Relaxed point defects in Zn4Cd4SeS7 (P1)

Each is one defect in a periodic cell, named by the atoms that it adds and removes. Nearby atoms may have rearranged, and its site needn't be the most stable one. Unless it was free, the lattice is the bulk crystal's, which may come from another functional.

Zn in place of one S atom (Cd12S20Se3Zn13, charge -3, atomic moments summing to 0.5 μB), relaxed in r2SCAN+rVV10:
48
Lattice="-6.8895 -0.0024 6.5135 -0.0166 -7.9871 6.4989 6.8892 8.0105 6.5101" pbc="T T T"
S 0.256 1.038 2.381
Zn -0.535 -0.93 3.299
S -0.4 -1.003 5.591
S -0.757 -5.243 5.674
S -0.703 2.802 5.739
S 3.144 4.849 5.675
Se -4.1 1.065 5.897
Se 2.73 1.063 5.86
Zn 0.436 -7.032 6.587
Cd -2.699 -1.075 6.582
Zn 0.374 0.982 6.582
Zn 4.052 2.982 6.593
Cd 0.517 -3.242 6.763
S -3.109 -4.854 8.768
S 0.33 0.832 8.918
S 3.86 3.04 8.909
S -2.879 3.125 8.903
S 0.764 5.148 8.908
Zn 0.977 -2.359 9.048
S -6.295 -2.864 9.067
S -3 -1.017 9.106
S 4.14 6.858 9.103
Cd -0.618 -4.379 9.269
Cd 2.754 0.82 9.638
Cd -4.234 1.15 9.713
Cd 6.253 3.016 9.699
Cd -0.467 3.114 9.708
Zn 2.862 4.991 9.746
Cd -3.921 -6.993 9.781
Zn -4.062 -2.979 9.767
Zn 3.108 -2.858 9.785
Zn -0.831 -1.058 9.983
Cd 0.57 -3.024 11.606
S -4.012 -3.207 12.058
S 3.007 4.907 12.09
S -0.401 7.052 12.143
S -0.695 -0.829 12.32
Se 2.705 1.031 12.285
S -0.631 2.912 12.321
Zn 3.97 2.995 12.971
Zn -2.808 -4.92 13.072
Cd 4.108 -1.052 13.063
Zn 0.407 0.989 13.103
Cd 0.664 4.957 13.05
Cd -3.039 -1.197 13.203
S 0.587 0.968 15.411
S -2.474 -1.016 15.664
Zn -0.275 -1.002 16.293

Zn in place of one Se atom (Cd12S21Se2Zn13, charge +2), relaxed in r2SCAN+rVV10:
48
Lattice="-6.8895 -0.0024 6.5135 -0.0166 -7.9871 6.4989 6.8892 8.0105 6.5101" pbc="T T T"
S 0.409 0.902 2.372
Zn -0.55 -1.034 3.219
S -0.411 -0.922 5.561
S 2.985 4.874 5.564
S -0.684 -5.092 5.82
Se -4.101 1.088 5.836
Zn 2.711 1.212 5.759
S -0.663 2.986 5.802
Cd -2.788 -1.108 6.477
Cd 0.58 -3.04 6.575
Zn 0.031 1.004 6.621
Zn 4.265 3.376 6.647
S -3.006 -4.888 8.847
S 0.436 0.91 8.838
S 3.913 3.129 8.852
S -2.949 3.15 8.852
S 4.103 -1.105 9.037
S -6.235 -2.898 9.052
S 0.665 -2.884 9.09
S -2.738 -1.167 9.058
S 0.678 5.146 9.076
S 4.118 6.874 9.064
Cd -4.026 0.942 9.226
Cd -4.071 -7.025 9.676
Cd -0.654 -4.949 9.745
Zn -4.022 -3.008 9.727
Zn 2.881 -2.967 9.739
Cd 2.845 0.99 9.672
Zn -0.523 -1.01 9.759
Cd 6.298 3.038 9.807
Cd -0.572 3.065 9.75
Zn 2.896 5.034 9.774
S -3.995 -3.084 12.062
S -0.446 -0.872 12.077
S 2.972 4.877 12.084
S -0.475 7.076 12.115
Se 2.745 1.112 12.279
S -0.628 2.891 12.28
Zn -6.472 -7.009 13.031
Zn -2.915 -4.898 13.003
Cd 4.063 -0.999 13.037
Zn 4.009 3.046 13.042
Cd 0.649 5.002 13.03
Cd 0.657 -2.952 13.064
Cd -2.664 -1.272 13.075
Zn 0.466 1.006 13.094
S 0.409 0.913 15.387
Zn -0.551 -0.979 16.3

Zn in place of one Se atom (Cd12S21Se2Zn13, charge +4), relaxed in r2SCAN+rVV10:
48
Lattice="-6.8895 -0.0024 6.5135 -0.0166 -7.9871 6.4989 6.8892 8.0105 6.5101" pbc="T T T"
S 0.478 0.82 2.399
Zn -0.542 -1.086 3.252
S 2.977 4.803 5.531
S -0.336 -0.955 5.579
S -0.557 2.99 5.757
S -0.692 -5.184 5.877
Se -4.04 1.021 5.882
Cd 0.59 -3.138 6.452
Cd -2.688 -1.188 6.504
Zn 0.023 0.967 6.637
Zn 4.309 3.389 6.744
S -3.203 -4.936 8.818
S 0.431 0.851 8.831
S -2.87 3.14 8.791
S 3.906 3.132 8.903
S 4.169 -1.027 9.025
Cd -3.94 0.904 9.018
S 0.706 -2.977 9.093
S -6.259 -2.944 9.093
S -2.7 -1.225 9.081
S 4.129 6.846 9.088
S 0.692 5.103 9.317
Cd -0.907 -5.204 9.484
Zn 3.076 -2.908 9.565
Cd 2.816 1.006 9.648
Cd -4.121 -7.115 9.724
Zn -4.053 -2.989 9.727
Zn -0.512 -1.043 9.765
Cd -0.553 2.965 9.804
Cd 6.288 2.996 9.854
Zn 2.957 5.019 9.869
Zn 1.077 -4.04 11.075
S -3.958 -3.087 12.057
S -0.391 -0.894 12.078
S 2.997 4.849 12.147
S -0.467 7.011 12.187
Se 2.697 1.074 12.251
S -0.651 2.86 12.314
Zn -2.943 -4.912 12.951
Zn 3.974 2.975 13.019
Zn -6.434 -7.08 13.051
Cd -2.555 -1.395 13.109
Cd 4.103 -0.89 13.098
Zn 0.451 1.013 13.149
Cd 0.673 4.936 13.083
Cd 0.763 -2.632 13.438
S 0.393 0.878 15.425
Zn -0.535 -0.972 16.402

Zn in place of one Se atom (Cd12S21Se2Zn13, charge -2), relaxed in r2SCAN+rVV10:
48
Lattice="-6.8895 -0.0024 6.5135 -0.0166 -7.9871 6.4989 6.8892 8.0105 6.5101" pbc="T T T"
S 0.403 0.859 2.27
Zn -0.566 -0.978 3.253
S -0.498 -0.761 5.567
S 3.063 4.556 5.598
Zn 2.372 1.802 5.676
S -0.627 -4.963 5.87
Cd -2.854 -0.905 6.425
Zn 0.355 -6.993 6.485
Cd 0.646 -2.815 6.54
Zn 0.282 1.278 6.515
Zn 4.32 2.451 6.911
S -3.025 -4.871 8.848
S -3.079 3.024 8.822
S -2.686 -1.239 8.897
S 4.048 -1.175 8.907
S 0.364 0.902 8.856
S 0.633 5.082 9.033
S 4.089 6.853 9.017
S -6.211 -2.864 9.09
S 0.683 -2.918 9.081
S 3.971 3.156 9.092
Cd -4.096 -7.032 9.608
Cd 2.813 0.923 9.587
Cd -0.606 -5.022 9.751
Zn 2.941 -3.029 9.783
Zn -3.965 -2.946 9.82
Zn -0.524 -1.037 9.77
Cd -0.73 3.016 9.758
Zn 2.838 5.044 9.791
Cd 6.367 3.041 9.851
Cd -4.029 0.717 9.951
S -0.509 7.086 12.029
S -3.914 -2.691 12.123
S -0.353 -0.945 12.081
S 2.971 4.956 12.11
Se -4.232 -6.756 12.229
S -1.009 -4.914 12.255
Se 2.88 1.065 12.281
S -0.54 2.958 12.324
Cd -2.805 -0.177 12.606
Cd 4.013 -1.247 12.942
Zn -3.132 -4.659 13.041
Cd 0.654 -3.126 12.96
Zn 0.547 0.996 12.954
Zn 4.029 3.099 13.032
Cd 0.639 5.062 13.06
S 0.379 0.898 15.31
Zn -0.666 -1.023 16.171

Zn in place of one Se atom (Cd12S21Se2Zn13, charge -4), relaxed in r2SCAN+rVV10:
48
Lattice="-6.8895 -0.0024 6.5135 -0.0166 -7.9871 6.4989 6.8892 8.0105 6.5101" pbc="T T T"
S 0.379 0.854 2.295
Zn -0.581 -1.005 3.261
S -0.584 -0.927 5.574
S 3.125 4.926 5.671
Se -4.149 1.139 5.807
Zn 2.568 1.451 5.838
S -0.818 2.933 5.834
S -0.649 -5.008 5.86
Zn 0.402 -6.963 6.516
Zn 4.199 2.919 6.518
Cd 0.628 -2.893 6.593
Cd -2.852 -0.996 6.59
Zn 0.441 0.988 6.571
Cd 2.734 0.868 8.348
S -2.969 -4.9 8.848
S -3.061 3.054 8.857
S 3.989 3.173 8.939
S 0.139 0.87 8.989
S 4.097 6.885 9.003
S -6.231 -2.899 9.105
S 0.686 -2.901 9.137
S -2.763 -1.25 9.059
S 4.163 -1.242 9.08
S 0.698 5.054 9.115
Cd -4.054 -7.029 9.685
Cd -0.558 -5.023 9.83
Zn -4.008 -3.035 9.815
Cd 6.281 2.992 9.819
Zn 2.941 4.994 9.78
Zn 2.962 -3.021 9.857
Zn -0.579 -1.066 9.923
Cd -0.737 3.033 9.868
Cd -4.056 0.842 10.021
Se 2.81 1.214 11.996
S -3.973 -3.018 12.11
S 3.022 4.944 12.107
S -0.428 7.115 12.09
S -0.333 -1.022 12.221
S -0.457 2.996 12.396
Cd -2.86 -0.618 12.734
Cd 4.012 -0.876 12.903
Zn 0.617 0.981 12.968
Zn 3.985 3.024 13.017
Zn -2.972 -4.808 13.078
Cd 0.74 -3.194 13.051
Cd 0.709 5.093 13.082
S 0.45 0.883 15.343
Zn -0.57 -1.046 16.241

Zn in place of one Se atom (Cd12S21Se2Zn13, charge +1, atomic moments summing to 0.5 μB), relaxed in r2SCAN+rVV10:
48
Lattice="-6.8895 -0.0024 6.5135 -0.0166 -7.9871 6.4989 6.8892 8.0105 6.5101" pbc="T T T"
S 0.432 0.895 2.384
Zn -0.532 -1.032 3.266
S -0.396 -0.859 5.591
S 2.973 4.922 5.557
S -0.671 -5.081 5.815
Se -4.113 1.078 5.838
S -0.773 3.022 5.804
Zn 2.65 1.186 5.865
Cd 0.608 -3.002 6.536
Cd -2.758 -1.08 6.496
Zn 0.231 1.134 6.553
Zn 4.174 3.353 6.626
S -2.994 -4.91 8.839
S 0.435 0.895 8.827
S 4.132 -1.149 8.932
S -2.968 3.097 8.904
S 3.899 3.096 8.855
S -6.231 -2.903 9.056
S 0.678 -2.897 9.063
S -2.727 -1.215 9.058
S 0.677 5.122 9.092
S 4.135 6.853 9.075
Cd -4.008 0.884 9.385
Cd 2.852 0.902 9.648
Cd -4.065 -7.042 9.685
Zn 2.906 -2.96 9.719
Cd -0.638 -4.949 9.766
Zn -4.019 -3.05 9.772
Zn -0.501 -1.022 9.768
Cd -0.571 3.03 9.762
Cd 6.291 3.024 9.789
Zn 2.896 5.009 9.779
S -3.96 -3.063 12.091
S -0.381 -0.923 12.074
S 2.973 4.902 12.097
S -0.48 7.081 12.105
Se 2.749 1.135 12.266
S -0.669 2.889 12.3
Cd -2.779 -0.945 12.843
Zn -6.466 -7.011 13.041
Cd 4.059 -0.983 13.043
Zn 4.017 3.062 13.031
Cd 0.629 4.995 13.026
Zn -2.972 -4.894 13.056
Cd 0.627 -3.007 13.07
Zn 0.452 0.984 13.062
S 0.421 0.901 15.372
Zn -0.578 -0.989 16.271

Zn in place of one Se atom (Cd12S21Se2Zn13, charge +3, atomic moments summing to 0.5 μB), loosely relaxed in r2SCAN+rVV10:
48
Lattice="-6.8895 -0.0024 6.5135 -0.0166 -7.9871 6.4989 6.8892 8.0105 6.5101" pbc="T T T"
S 0.407 0.857 2.356
Zn -0.576 -1.056 3.249
Zn 1.705 2.962 4.664
S 2.966 4.819 5.549
S -0.38 -0.969 5.588
S -0.532 2.992 5.747
Se -4.05 1.052 5.833
S -0.67 -5.123 5.855
Cd 0.607 -3.089 6.616
Cd -2.752 -1.124 6.552
Zn -0.014 0.951 6.641
Zn 4.342 3.416 6.71
S -3.161 -4.882 8.81
S 0.416 0.847 8.837
S -2.904 3.154 8.8
S 3.904 3.142 8.871
S 4.129 -1.033 9.019
S -6.273 -2.905 9.064
S -2.757 -1.126 9.123
S 4.102 6.864 9.055
S 0.701 -3.013 9.177
S 0.668 5.113 9.151
Cd -4.038 0.978 9.527
Cd -0.856 -5.06 9.583
Zn 2.999 -2.895 9.644
Cd 2.804 1.022 9.638
Cd -4.111 -7.066 9.703
Zn -4.063 -2.955 9.728
Zn -0.519 -1.078 9.777
Cd -0.565 3 9.771
Cd 6.289 3.03 9.845
Zn 2.904 5.038 9.806
S -3.98 -3.095 12.063
S -0.434 -0.849 12.083
S 3.001 4.888 12.104
S -0.453 7.032 12.137
Se 2.727 1.105 12.238
S -0.621 2.866 12.284
Zn -6.429 -7.04 13.011
Zn -2.917 -4.922 12.956
Zn 4.005 3.03 13.005
Cd -2.62 -1.337 13.08
Cd 4.112 -0.906 13.06
Zn 0.485 1.009 13.134
Cd 0.686 4.958 13.056
Cd 0.652 -2.81 13.196
S 0.387 0.903 15.412
Zn -0.537 -0.983 16.336

Zn in place of one Se atom (Cd12S21Se2Zn13, charge -1, atomic moments summing to 0.5 μB), relaxed in r2SCAN+rVV10:
48
Lattice="-6.8895 -0.0024 6.5135 -0.0166 -7.9871 6.4989 6.8892 8.0105 6.5101" pbc="T T T"
S 0.294 0.871 2.234
Zn -0.61 -1.002 3.238
S -0.531 -0.831 5.559
Zn 2.443 1.742 5.596
S 3.042 4.465 5.601
S -0.639 -4.972 5.85
Zn 0.354 -6.995 6.44
Zn 0.287 1.156 6.435
Cd 0.664 -2.859 6.537
Cd -2.872 -0.92 6.488
Zn 4.407 2.45 6.846
S 0.415 0.905 8.795
S -3.029 3.085 8.771
S -3.056 -4.818 8.863
S 4.045 -1.177 9.024
S -2.767 -1.092 8.999
S 3.953 3.136 9.01
S 0.651 5.087 9.026
S 4.061 6.853 9.008
S -6.23 -2.858 9.088
S 0.649 -2.881 9.082
Cd -4.097 -7.013 9.608
Cd -0.649 -4.977 9.729
Cd -4.187 0.933 9.733
Cd 2.816 0.948 9.672
Cd -0.682 3.006 9.715
Zn 2.889 -3.06 9.792
Zn -3.993 -2.89 9.833
Zn -0.55 -0.979 9.765
Cd 6.341 3.043 9.834
Zn 2.855 5.031 9.788
S -0.502 7.055 12.045
S -3.891 -2.665 12.141
S -0.399 -0.927 12.08
S 2.991 4.947 12.108
Se -4.21 -6.748 12.238
S -0.903 -4.95 12.252
Se 2.906 1.026 12.331
S -0.487 2.933 12.28
Zn -3.061 -4.655 12.977
Cd 0.653 -3.069 12.965
Cd 4.03 -1.314 12.951
Cd -2.768 -0.248 12.99
Zn 0.57 0.972 12.972
Zn 4.032 3.095 13.053
Cd 0.665 5.042 13.065
S 0.371 0.895 15.32
Zn -0.626 -1.033 16.205

Zn in place of one Se atom (Cd12S21Se2Zn13, charge -3, atomic moments summing to 0.6 μB), relaxed in r2SCAN+rVV10:
48
Lattice="-6.8895 -0.0024 6.5135 -0.0166 -7.9871 6.4989 6.8892 8.0105 6.5101" pbc="T T T"
S 0.421 0.844 2.308
Zn -0.57 -1.002 3.264
S -0.532 -0.866 5.58
S 3.086 4.82 5.675
Zn 2.553 1.426 5.833
S -0.89 2.992 5.795
S -0.645 -5.017 5.887
Zn 0.391 -7.003 6.523
Cd -2.832 -0.986 6.545
Zn 0.365 1.143 6.537
Cd 0.627 -2.883 6.574
Zn 4.174 2.963 6.717
Cd 2.827 0.918 8.399
S -2.987 -4.893 8.843
S 0.248 0.865 8.928
S -3.045 3.02 8.859
S -2.719 -1.241 9.022
S 4.022 3.203 9.046
S 4.102 6.885 9.01
S -6.216 -2.892 9.102
S 0.697 -2.927 9.116
S 4.132 -1.257 9.068
S 0.687 5.06 9.115
Cd -4.063 -7.026 9.663
Cd -0.577 -5.035 9.785
Zn 2.955 -3.059 9.84
Zn -3.984 -3.007 9.814
Cd -0.701 3.005 9.828
Zn 2.914 5.04 9.816
Zn -0.531 -1.07 9.862
Cd 6.358 2.998 9.86
Cd -4.02 0.814 9.999
Se 2.811 1.169 12.017
S -3.953 -2.936 12.12
S 2.985 4.941 12.139
S -0.463 7.079 12.099
S -0.292 -1.005 12.168
Se -4.186 -6.847 12.287
S -0.555 2.931 12.376
Cd -2.77 -0.577 12.718
Cd 3.983 -0.95 12.912
Zn 0.617 0.982 12.982
Zn 3.975 3.007 13.01
Zn -3.042 -4.797 13.073
Cd 0.69 -3.18 13.059
Cd 0.646 5.025 13.074
S 0.429 0.872 15.344
Zn -0.602 -1.042 16.25

Se in place of one Zn atom (Cd24S42Se7Zn23, charge +2), relaxed in r2SCAN+rVV10:
96
Lattice="6.9005 7.9965 -6.5049 -6.8892 -8.0105 -6.5101 -13.7511 7.9682 -6.4869" pbc="T T T"
S -13.073 5.056 -16.936
S -9.621 6.805 -16.947
Cd -10.77 8.931 -16.282
Zn -10.836 4.935 -16.24
Zn -14.331 6.854 -16.212
S -10.796 4.842 -13.927
S -3.893 4.873 -13.943
S -14.22 7.032 -13.911
S -7.331 7.039 -13.924
Se -17.82 1.04 -13.765
Se -4.12 1.085 -13.756
Se -11.001 1.076 -13.744
S -14.449 2.856 -13.702
S -7.543 2.893 -13.713
Se -10.983 9.048 -13.681
S -7.553 10.86 -13.713
Zn -13.3 0.959 -12.974
Zn -6.461 0.978 -12.995
Zn -9.741 3.008 -12.99
Zn -2.945 3.038 -12.965
Cd -13.128 4.921 -12.99
Cd -6.242 4.949 -12.988
Cd -9.657 6.875 -12.988
Zn -6.427 8.946 -12.989
Zn -9.735 11.014 -12.961
Zn -16.595 3.099 -12.93
Cd -6.189 12.82 -12.931
S -13.336 0.84 -10.662
S -6.458 0.861 -10.68
S -9.842 3.087 -10.674
S -2.959 3.088 -10.665
S -6.43 8.848 -10.672
S -2.949 11.09 -10.677
S 0.485 0.88 -10.56
S -16.723 3.091 -10.641
S -9.814 11.097 -10.639
S -13.1 -2.934 -10.46
S -6.2 -2.885 -10.452
S -9.65 -1.168 -10.475
S -2.766 -1.14 -10.462
S -6.199 5.07 -10.454
S -2.749 6.828 -10.464
S -13.081 5.06 -10.449
S 0.691 5.104 -10.438
S -9.622 6.812 -10.445
Cd -10.897 8.923 -10.008
Cd -10.92 0.94 -9.871
Cd -4.021 8.94 -9.863
Zn -10.881 -3.006 -9.764
Zn -3.983 -3.009 -9.762
Zn -7.448 -1.022 -9.751
Cd -4.078 0.961 -9.838
Zn -10.849 4.953 -9.762
Zn -3.98 4.99 -9.753
Zn -14.3 6.922 -9.833
Zn -7.385 6.943 -9.756
Zn -14.281 -1.069 -9.736
Cd -14.337 2.965 -9.745
Cd -7.484 2.99 -9.745
Cd -0.643 3.094 -9.699
Zn 2.916 5.001 -9.744
Zn -0.547 6.982 -9.735
Cd -7.444 10.955 -9.729
Cd -0.592 10.994 -9.738
S -3.926 -3.121 -7.437
S -7.381 -0.906 -7.429
S -10.805 4.852 -7.436
S -3.909 4.876 -7.437
S 2.972 4.87 -7.427
S -14.253 6.949 -7.434
S -7.341 7.077 -7.427
S -0.46 7.069 -7.417
S -7.581 -4.984 -7.253
Se -11.018 1.086 -7.241
Se -4.136 1.089 -7.216
S -7.552 2.918 -7.208
S -0.67 2.901 -7.185
Se -6.447 -7.014 -6.492
Cd -9.721 -1.052 -6.484
Cd -2.819 -1.045 -6.503
Zn -6.469 1.006 -6.482
Zn 0.43 0.982 -6.496
Zn -9.748 3.006 -6.487
Zn -2.893 3.044 -6.489
Cd -6.242 4.972 -6.487
Cd 0.62 4.989 -6.483
Cd -2.81 6.939 -6.497
Cd 3.983 6.945 -6.467
Cd -6.221 -2.89 -6.449
Cd -9.615 6.803 -6.439
S -6.473 0.868 -4.168
S 0.416 0.884 -4.161
S -2.984 3.112 -4.166
S -2.775 -1.143 -3.961
Cd -4.074 0.967 -3.378
Cd -0.613 3.053 -3.358

One Zn vacancy (Cd24S42Se6Zn23, charge -2), loosely relaxed in r2SCAN+rVV10:
95
Lattice="6.9005 7.9965 -6.5049 -6.8892 -8.0105 -6.5101 -13.7511 7.9682 -6.4869" pbc="T T T"
S -13.081 5.068 -16.95
S -9.636 6.839 -16.973
Cd -11.023 8.943 -16.423
Zn -10.861 4.994 -16.261
Zn -14.245 7.013 -16.235
S -10.778 4.873 -13.923
S -3.928 4.881 -13.924
S -14.213 7.056 -13.892
S -7.349 7.064 -13.906
Se -10.991 9.105 -13.758
Se -11 1.078 -13.715
Se -4.097 1.089 -13.706
S -14.42 2.888 -13.702
S -7.54 2.89 -13.692
S -7.515 10.901 -13.677
Se -18.049 1.09 -13.635
Zn -13.342 0.972 -12.976
Zn -6.406 0.972 -12.98
Zn -16.665 2.929 -13.021
Zn -9.747 3.039 -12.976
Zn -2.783 3.059 -13.016
Cd -13.134 4.961 -12.976
Cd -6.259 4.97 -12.968
Cd -9.712 6.967 -12.979
Zn -6.433 8.983 -12.969
Zn -9.731 11.038 -12.971
Cd -6.274 13.058 -13.01
S 0.404 0.839 -10.786
S -6.439 0.859 -10.652
S -16.722 3.087 -10.664
S -9.833 3.101 -10.651
S -2.952 3.119 -10.67
S -13.336 0.858 -10.648
S -6.443 8.86 -10.643
S -9.846 11.079 -10.65
S -2.94 11.102 -10.649
S -2.744 -1.167 -10.475
S -2.749 6.845 -10.451
S -13.097 -2.913 -10.434
S -6.218 -2.93 -10.449
S -9.639 -1.157 -10.446
S -13.073 5.061 -10.443
S -6.204 5.088 -10.425
S 0.682 5.074 -10.447
S -9.651 6.862 -10.44
Cd -3.999 0.948 -9.89
Cd -10.931 0.954 -9.841
Cd -0.542 2.899 -9.795
Zn 2.916 4.991 -9.751
Cd -4.034 8.955 -9.847
Zn -10.855 -3.03 -9.743
Zn -3.978 -3.001 -9.747
Zn -7.403 -1.059 -9.726
Zn -14.338 -1.042 -9.735
Cd -14.386 3.001 -9.715
Cd -7.468 2.984 -9.725
Zn -10.855 4.996 -9.722
Zn -3.959 4.971 -9.74
Zn -14.295 6.934 -9.653
Zn -0.511 6.935 -9.739
Zn -7.436 6.961 -9.724
Cd -10.947 8.968 -9.69
Cd -7.486 11.013 -9.735
Cd -0.575 10.993 -9.728
S -3.92 -3.119 -7.423
S -7.325 -0.936 -7.4
S -10.781 4.894 -7.401
S -3.914 4.877 -7.406
S 3.003 4.927 -7.416
S -7.363 7.067 -7.397
S -0.45 7.071 -7.407
S -14.124 7.154 -7.408
S -7.537 -5.167 -7.153
Se -10.995 1.087 -7.202
Se -4.102 1.105 -7.238
S -7.54 2.895 -7.18
S -0.651 2.918 -7.222
Cd -6.297 -3.125 -6.503
Cd -9.671 -1.078 -6.495
Cd -2.814 -1.07 -6.497
Zn -6.415 0.978 -6.467
Zn 0.453 1.007 -6.463
Zn -2.834 3.044 -6.47
Zn -9.754 3.064 -6.472
Cd -6.266 4.982 -6.465
Cd 0.661 4.965 -6.478
Cd -2.79 6.937 -6.479
Cd 4.247 6.981 -6.523
Cd -9.761 7.056 -6.52
S 0.431 0.871 -4.159
S -2.946 3.112 -4.153
S -6.442 0.866 -4.141
S -2.765 -1.149 -3.965
Cd -4.02 0.959 -3.321
Cd -0.586 2.973 -3.12
